Relaxed structures: amorphous Si59Al29Sr12 oxide

A learned potential made each cell by melting and quenching, and set its density. DFT then relaxed only the atoms.

A cell of the glass (Al8O50Si17Sr4), relaxed in r2SCAN:
79
Lattice="10.4816 0 0 0 10.4816 0 0 0 10.4816" pbc="T T T"
O 8.046 4.665 0.515
O 3.319 9.354 0.525
O 1.957 6.121 0.691
O 9.782 1.751 0.851
Si 6.606 4.015 0.885
Si 1.733 9.353 0.935
Al 9.089 3.435 1.209
O 9.898 6.879 1.218
Si 8.568 7.84 1.292
O 5.518 5.023 1.393
O 8.973 9.378 1.359
O 1.153 0.188 1.66
Sr 5.164 7.239 1.721
Si 0.932 6.775 1.757
Al 9.85 0.262 1.866
O 7.427 2.876 1.967
O 1.588 8.22 2.145
O 10.18 3.829 2.57
O 7.692 7.464 2.628
O 0.894 6.064 3.226
O 5.445 1.203 3.294
O 9.671 0.726 3.509
Sr 1.49 1.956 3.473
Al 6.683 2.41 3.491
Si 10.366 4.89 3.784
O 5.95 3.904 4.013
O 4.223 7.444 3.976
O 3.013 0.16 4.133
O 8.959 5.463 4.325
Al 8.048 7.015 4.305
Si 4.342 0.991 4.465
O 3.708 2.593 4.7
Sr 2.218 8.538 4.807
O 0.775 4.173 4.976
Al 9.111 1.039 5.118
O 7.598 2.003 5.059
Si 4.81 3.742 5.136
O 6.524 6.644 5.165
Si 4.893 6.719 5.228
O 9.05 7.939 5.392
O 4.237 5.224 5.458
O 0.069 1.868 5.734
O 5.127 0.514 5.787
O 8.525 10.346 6.239
Al 6.356 1.538 6.439
O 5.639 3.202 6.418
Si 0.5 3.282 6.363
Sr 7.571 4.646 6.356
O 4.351 7.521 6.59
Si 9.111 8.913 6.698
O 9.804 4.024 7.171
O 0.196 9.059 7.187
O 1.789 3.149 7.343
O 8.17 8.354 7.933
O 6.57 1.467 8.15
Si 4.634 7.499 8.197
O 4.077 2.43 8.441
O 8.425 5.823 8.474
O 6.053 6.736 8.467
Al 0.851 9.87 8.621
O 2.588 10.251 8.577
Si 2.636 3.027 8.747
Al 9.888 4.917 8.71
O 0.794 5.945 8.803
O 4.862 8.949 8.846
O 10.354 0.846 8.88
Si 7.606 7.155 8.86
O 3.339 6.925 8.998
Si 5.443 1.931 9.198
O 2.907 4.475 9.383
Si 2.199 5.898 9.553
Si 3.838 9.997 9.555
Si 0.148 2.023 9.902
O 1.773 2.241 9.908
O 10.026 3.559 9.854
O 4.821 0.694 10.056
O 0.856 8.949 10.139
O 6.041 3.044 10.187
O 7.62 7.558 10.454

A cell of the glass (Al8O49Si17Sr3), relaxed in r2SCAN:
77
Lattice="10.3621 0 0 0 10.3621 0 0 0 10.3621" pbc="T T T"
O 1.114 7.241 0.23
O 7.905 7.819 0.777
Si 6.762 3.282 0.899
Al 3.709 4.299 0.913
O 5.188 3.512 0.988
O 4.2 6.28 1.08
O 7.124 1.761 1.332
O 1.837 0.761 1.394
O 3.926 8.856 1.359
Si 0.824 6.931 1.742
O 0.461 5.367 1.928
O 9.648 0.696 2.03
O 7.455 4.276 2.03
Si 3.73 7.44 2.145
Si 8.38 7.808 2.278
Al 8.021 0.832 2.435
O 2.845 4.392 2.386
Si 0.741 1.175 2.471
O 10.011 7.824 2.456
O 2.165 7.34 2.64
O 0.695 2.808 2.661
Si 1.326 4.282 2.806
O 7.829 9.222 2.985
O 7.835 6.598 3.21
Si 7.622 4.999 3.436
O 4.639 7.387 3.463
O 1.089 0.537 3.943
O 7.589 0.934 4.173
O 8.836 4.299 4.26
O 1.079 4.772 4.351
O 6.38 4.777 4.463
Si 7.435 9.723 4.56
O 5.915 9.265 4.81
Si 4.862 8.014 4.947
Sr 1.23 8.623 5.045
O 2.763 2.567 5.145
Si 10.176 4.2 5.176
Al 1.332 1.625 5.31
O 10.295 2.654 5.617
O 3.552 8.606 5.626
O 8.519 9.142 5.643
Si 5.765 5.304 5.883
O 5.643 6.92 5.868
O 4.252 4.728 5.965
Sr 7.525 2.447 6.203
Si 3.834 3.159 6.177
O 5.134 2.248 6.273
O 9.941 5.124 6.457
O 1.502 0.388 6.566
O 6.929 0.253 7.025
Sr 4.52 0.116 7.11
O 6.724 4.781 7.088
Si 8.211 9.698 7.236
O 9.46 0.327 7.584
O 3.079 3.109 7.65
O 0.919 6.909 7.764
Si 0.678 0.358 7.99
Si 10.349 5.593 7.959
O 8.071 8.503 8.274
O 0.987 4.489 8.646
Al 7.326 5.109 8.742
O 8.959 5.719 8.742
O 1.129 9.413 8.768
O 1.065 1.578 8.945
Si 2.46 3.916 8.875
Al 1.598 7.83 9.069
O 6.206 6.458 9.284
O 3.473 7.951 9.28
O 3.519 5.091 9.378
Al 7.109 8.019 9.616
O 3.596 0.284 9.653
Al 4.488 6.495 9.68
O 5.716 9.084 9.749
O 7.247 3.725 9.78
Al 2.247 1.325 10.204
Si 4.188 9.254 10.169
O 2.651 3.081 10.288

A cell of the glass (Al8O50Si17Sr4), relaxed in r2SCAN:
79
Lattice="10.4816 0 0 0 10.4816 0 0 0 10.4816" pbc="T T T"
Al 2.507 2.49 0.097
O 0.786 3.151 0.072
Sr 9.087 6.769 0.079
O 8.727 4.269 0.155
O 3.789 3.663 0.37
Si 6.998 9.664 0.546
Si 4.921 4.667 0.852
O 5.608 8.907 0.899
Al 8.518 1.43 1.086
O 6.982 0.661 1.236
O 8.17 8.754 1.308
Al 1.476 8.016 1.399
O 6.249 3.848 1.523
O 2.262 1.568 1.583
Si 7.851 4.222 1.565
O 1.676 6.321 1.716
O 3.045 8.725 1.733
O 9.618 0.396 1.929
O 4.284 5.542 2.101
O 8.457 2.816 2.19
Si 4.551 9.045 2.155
O 8.179 5.589 2.285
O 0.041 8.442 2.37
Si 9.232 9.385 2.455
O 4.629 0.095 2.682
Si 2.786 5.784 2.696
Al 3.174 1.006 2.913
Sr 0.326 2.331 3.021
O 2.197 4.382 3.299
Sr 6.245 1.851 3.378
O 5.101 8.163 3.479
O 3.932 2.467 3.691
O 8.297 9.292 3.8
O 2.987 6.737 4.017
O 2.116 0.395 4.193
Sr 7.667 6.935 4.181
Si 2.982 3.535 4.438
Si 4.304 7.365 4.687
O 9.44 0.795 4.756
O 1.752 2.724 5.087
O 5.429 6.169 5.078
O 5.975 3.415 5.511
Al 8.187 10.147 5.472
O 6.83 0.953 5.622
Si 2.055 1.184 5.599
O 3.63 4.435 5.592
O 9.726 3.093 5.887
Si 5.162 4.778 5.992
O 3.934 8.241 5.988
Si 9.841 1.511 6.141
O 8.107 8.49 6.299
O 3.402 1.211 6.431
O 8.611 5.86 6.464
O 0.815 0.934 6.583
Si 6.495 2.231 6.643
Al 8.916 4.161 7.017
O 8.844 0.65 7.148
Si 8.476 7.27 7.335
O 7.611 3.071 7.416
O 5.479 5.079 7.489
Si 3.615 8.484 7.616
O 5.421 1.783 7.774
O 1.98 8.447 7.829
Si 3.968 1.056 7.959
O 9.899 7.57 8.123
O 4.155 9.932 8.098
O 9.938 4.103 8.43
O 4.399 7.397 8.449
O 7.393 6.969 8.521
Al 5.71 6.309 8.698
Si 0.645 8.53 8.754
Al 8.971 0.271 8.85
O 0.01 9.977 8.983
O 3.054 1.657 9.12
O 7.602 9.893 9.548
Si 9.862 3.344 9.814
O 9.084 1.813 9.903
O 0.867 7.9 10.23
O 5.646 5.636 10.292

A cell of the glass (Al8O49Si17Sr3), relaxed in r2SCAN:
77
Lattice="10.3621 0 0 0 10.3621 0 0 0 10.3621" pbc="T T T"
Sr 3.276 8.724 0.148
O 5.38 5.4 0.246
O 4.514 3.033 0.3
O 2.447 5.201 0.261
Al 6.471 0.43 0.442
O 10.094 0.432 0.35
Si 6.059 6.9 0.364
O 10.142 5.714 0.504
O 7.623 6.686 0.481
Al 6.253 3.636 0.553
Si 0.967 4.639 0.64
O 4.787 0.132 0.706
Al 3.702 1.503 0.789
O 7.694 9.683 0.906
O 9.859 8.23 1.097
Si 9.248 9.71 1.273
O 6.731 1.913 1.462
O 5.415 7.687 1.664
O 7.22 4.161 2.056
O 2.975 1.879 2.264
O 0.861 4.295 2.261
Si 7.42 2.681 2.737
Sr 8.83 5.891 2.756
O 9.398 10.089 2.85
O 8.979 2.303 3.02
Si 5.732 7.769 3.32
O 2.225 5.939 3.718
O 7.271 7.498 3.671
Si 9.752 1.031 3.751
O 0.987 1.151 3.804
Si 2.525 1.751 3.777
Si 1.446 4.504 3.756
O 4.775 6.552 3.872
O 5.26 9.128 4.093
O 6.646 2.532 4.168
O 2.362 3.315 4.302
O 3.571 0.875 4.603
O 0.132 4.795 4.718
Si 3.408 6.442 4.686
O 9.055 0.722 5.183
O 3.072 7.942 5.299
Al 4.103 9.766 5.375
Sr 7.542 9.199 5.489
O 8.26 3.988 5.646
Si 6.831 3.196 5.653
O 5.637 4.225 5.929
Si 9.871 3.98 6.026
O 3.439 5.508 5.984
O 0.174 2.524 6.089
O 2.818 9.908 6.674
Al 9.824 1.079 6.828
O 6.691 2.106 6.847
Si 2.47 8.378 6.815
O 5.399 9.031 6.806
Si 4.701 5.078 6.916
O 0.964 7.84 6.941
O 5.589 6.428 7.237
O 9.498 9.737 7.242
O 10.154 4.531 7.517
Si 5.075 7.834 7.838
O 3.421 7.749 8.026
Si 10.316 8.583 7.998
O 8.85 2.113 8.081
O 4.111 4.45 8.246
O 0.731 1.389 8.307
Si 7.243 2.147 8.414
Al 10.352 3.077 8.507
O 9.317 7.549 8.66
O 6.723 0.831 9.136
O 1.022 9.247 9.081
O 6.996 3.446 9.34
O 5.532 7.843 9.445
Si 0.948 0.461 9.624
Al 3.904 4.541 9.95
O 0.613 3.367 10.089
O 2.395 0.688 10.256
Al 9.242 7.068 10.297

A cell of the glass (Al10O52Si17Sr3), relaxed in r2SCAN:
82
Lattice="10.5372 0 0 0 10.5372 0 0 0 10.5372" pbc="T T T"
O 8.305 1.663 0.154
O 6.692 5.484 0.211
O 5.728 7.925 0.226
O 2.817 2.711 0.44
Si 6.76 1.571 0.501
Al 9.501 2.84 0.516
O 2.281 5.41 0.497
O 6.269 3.149 0.583
Si 3.347 4.189 0.579
O 0.382 1.806 0.83
Si 1.262 6.602 0.993
O 2.038 8.022 1.123
Si 2.513 9.618 1.187
O 9.431 8.127 1.253
Al 7.155 4.5 1.678
O 4.04 9.602 1.728
O 8.896 3.926 1.847
Al 5.397 8.536 1.786
O 6.575 0.985 2.02
O 4.072 4.511 1.986
O 7.206 8.906 2.249
Si 0.464 1.02 2.324
O 0.525 6.021 2.299
O 1.537 10.35 2.286
O 9.486 0.514 2.442
Si 8.454 7.811 2.456
Al 7.881 0.022 2.642
O 8.124 6.18 2.639
Al 9.7 5.185 2.89
O 5.221 7.4 3.092
O 6.289 4.061 3.18
O 0.969 2.186 3.307
Si 4.661 4.147 3.427
O 9.02 8.171 3.948
O 3.934 2.82 4.051
O 7.794 10.433 4.427
Al 2.164 2.519 4.524
O 4.554 5.342 4.534
Si 4.595 6.988 4.485
O 9.839 5.079 4.677
O 3.104 7.57 4.707
Sr 5.911 1.453 4.781
O 10.459 10.246 4.785
Si 9.036 9.487 4.929
O 1.753 4.074 5.196
Sr 7.31 5.52 5.268
O 2.026 1.17 5.647
Si 0.567 4.978 5.727
O 7.151 3.231 5.793
O 5.567 7.366 5.751
Si 0.977 0.015 5.999
Si 2.302 7.668 6.109
O 1.162 6.475 6.173
O 1.719 9.134 6.282
O 8.872 8.956 6.452
O 0.131 4.428 7.233
O 10.515 0.273 7.263
O 6.531 1.275 7.299
Si 7.396 2.707 7.286
O 3.335 7.38 7.344
Al 5.096 7.769 7.439
O 8.977 2.473 7.597
Si 9.442 9.709 7.824
O 5.62 9.387 7.883
Si 10.263 3.194 8.298
O 6.744 3.714 8.342
Si 6.532 0.053 8.427
O 5.786 6.559 8.515
Sr 2.036 5.625 8.595
O 8.107 10.249 8.567
O 1.07 2.367 8.689
O 10.242 8.811 8.848
O 8.076 7.312 9.501
O 9.794 3.865 9.688
Al 5.9 4.237 9.706
O 4.198 4.498 9.757
O 6.027 0.708 9.857
Si 6.593 6.936 9.878
Al 9.619 7.78 10.071
Al 1.735 1.608 10.167
O 0.375 6.616 10.173
O 2.286 10.492 10.371

A cell of the glass (Al8O50Si17Sr4), relaxed in r2SCAN:
79
Lattice="10.4816 0 0 0 10.4816 0 0 0 10.4816" pbc="T T T"
O 9.595 5.376 0.008
O 5.629 3.215 0.094
O 6.711 0.631 0.729
O 8.242 3.022 0.845
O 0.281 3.282 0.844
Si 6.813 9.503 0.771
Si 1.253 2.024 0.857
Si 9.398 4.086 1
O 8.317 9.137 1.093
Al 1.954 9.835 1.154
O 0.719 0.6 1.406
Si 2.301 6.993 1.378
O 1.312 8.254 1.429
Sr 9.575 7.36 1.8
O 3.817 7.309 1.925
O 2.318 2.508 2.002
O 5.904 8.896 2.009
O 3.407 9.972 2.069
O 1.576 5.903 2.296
O 9.219 4.827 2.454
Si 4.379 8.805 2.47
Sr 8.602 0.455 2.791
Si 2.655 2.651 3.581
O 9.653 8.749 3.663
O 3.906 1.698 3.817
Sr 4.838 5.762 3.85
O 6.583 1.017 3.865
O 2.897 4.22 3.959
Al 1.716 5.548 4.004
Si 9.33 4.446 4.053
O 4.338 8.503 4.071
O 9.505 2.798 4.155
Si 5.391 1.813 4.476
O 5.613 3.45 4.542
O 1.688 9.161 4.505
O 0.183 5.111 4.641
O 1.537 2.252 4.77
O 7.986 4.957 4.75
O 10.162 0.407 4.899
O 2.688 6.734 4.874
Si 0.069 9.248 4.867
Si 2.984 8.342 5.025
Si 10.462 1.947 5.19
Al 6.719 4.2 5.655
O 5.032 1.257 6.042
O 5.647 5.503 6.248
O 10.305 8.598 6.287
O 3.535 8.908 6.41
O 7.317 2.837 6.552
O 10.189 2.367 6.737
Al 4.125 10.426 6.945
Sr 2.268 2.994 7.438
Al 6.185 1.715 7.497
Si 5.214 6.227 7.641
O 2.687 0.659 7.688
Al 8.711 2.884 7.658
O 5.848 7.699 7.658
O 3.556 6.234 7.838
Al 9.765 8.786 7.919
O 5.678 10.376 7.904
O 8.061 9.225 7.988
O 4.903 2.815 8.074
O 9.144 4.493 8.121
Si 6.541 9.005 8.359
O 1.144 5.181 8.562
O 0.296 10.099 8.567
O 9.87 7.169 8.657
O 7.571 1.959 8.767
O 5.708 5.264 8.869
Si 10.012 5.609 8.885
Si 1.721 0.224 8.959
Si 2.628 5.663 9.055
Si 4.958 3.866 9.306
O 3.355 4.256 9.485
O 1.607 1.764 9.732
O 6.222 8.794 9.924
O 2.522 9.813 9.995
O 2.488 6.605 10.311
Al 7.016 2.152 10.478
